Relaxed structures from a DFT study of gaseous GeH2FCl; name: chlorofluorogermane

They can include metastable forms and fragments. An ion may have rearranged or come apart. Learned potentials proposed many of the starting structures.

The neutral form of GeH2FCl (1 Cl, 1 F, 1 Ge and 2 H atoms, singlet), relaxed in ωB97X-D3(BJ):
5
pbc="F F F"
Ge 0.143 0.058 0.013
H 1.336 -0.738 -0.502
H 0.334 1.558 0.205
F -0.289 -0.607 1.554
Cl -1.525 -0.272 -1.269

The cation of GeH2FCl (1 Cl, 1 F, 1 Ge and 2 H atoms, charge +1, doublet), relaxed in ωB97X-D3(BJ):
5
pbc="F F F"
Ge 0.312 0.093 0.135
H 1.283 -0.775 -0.642
H 0.228 1.608 0.147
F -0.218 -0.619 1.575
Cl -1.604 -0.306 -1.214

The anion of GeH2FCl (1 Cl, 1 F, 1 Ge and 2 H atoms, charge -1, doublet), relaxed in ωB97X-D3(BJ):
5
pbc="F F F"
Ge -0.038 -0.189 0.201
H 1.098 -0.354 -0.849
H -0.251 1.328 0.476
F 1.012 -0.535 1.708
Cl -1.822 -0.251 -1.536
